Relaxed point defects in Ta2V3C4 (C2/m)

Each is one defect in a periodic cell, named by the atoms that it adds and removes. Nearby atoms may have rearranged, and its site needn't be the most stable one. Unless it was free, the lattice is the bulk crystal's, which may come from another functional.

As in place of one C atom (AsC31Ta16V24), relaxed in LDA:
72
Lattice="3.4037 -5.9408 -6.3626 -6.8075 0 12.7252 -9.7349 0 -0.0146" pbc="T T T"
C -0.488 -4.44 -4.496
Ta -6.739 -4.464 -3.869
Ta 0.416 -4.434 -2.486
Ta -4.5 -2.982 -2.527
C -5.805 -4.466 -1.877
C -0.939 -2.981 -1.861
V -2.169 -4.461 -1.15
V -7.043 -2.975 -1.173
V -2.177 -1.502 -1.158
C -8.387 -4.461 -0.606
C -3.478 -3.033 -0.645
C -8.427 -1.517 -0.621
V -4.69 -1.643 -0.051
V -4.862 -4.462 -0.016
V -0.028 -2.985 0.001
V -0.005 0 0
C -1.343 -4.476 0.615
C -6.201 -2.976 0.596
C -1.344 -1.493 0.602
As -6.233 0 0.557
V -7.562 -4.462 1.15
V -2.672 -3.001 1.164
V -7.685 -1.665 1.183
V -2.675 0 1.152
C -8.792 0 1.835
C -3.939 -4.462 1.856
C -8.848 -3.017 1.871
C -3.892 -1.5 1.867
Ta -10.133 -4.47 2.501
Ta -5.242 -2.963 2.496
Ta -10.143 -1.477 2.494
Ta -5.131 0 2.653
Ta -7.904 -2.958 3.836
Ta -7.881 0 3.827
Ta -3.051 -4.458 3.861
Ta -2.988 -1.507 3.877
C -9.209 -4.447 4.502
C -4.342 -2.959 4.502
C -9.209 -1.475 4.486
C -4.279 0 4.556
V -5.581 -4.439 5.205
V -10.447 -2.966 5.189
V -5.572 -1.48 5.212
V -10.428 0 5.194
C -11.831 -4.424 5.741
C -6.882 -2.908 5.718
C -6.923 0 5.742
C -11.791 -1.479 5.757
V -8.094 -4.298 6.311
V -8.266 -1.479 6.346
V -3.432 -2.956 6.364
V -13.127 0 6.363
C -4.748 -4.447 6.965
C -9.605 -2.964 6.959
C -4.747 -1.465 6.977
C -9.609 0 6.961
V -11.088 -4.276 7.546
V -6.075 -2.939 7.526
V -10.966 -1.479 7.512
V -6.107 0 7.512
C -12.252 -2.924 8.233
C -7.342 -1.479 8.219
C -12.197 0 8.225
Ta -8.645 -2.978 8.859
Ta -13.537 -1.471 8.864
Ta -8.664 0 8.854
Ta -6.455 -1.483 10.223
Ta -11.307 0 10.237
C -12.613 -1.494 10.864
C -7.773 0 10.861
V -14.039 0 11.28
C -10.326 0 12.12
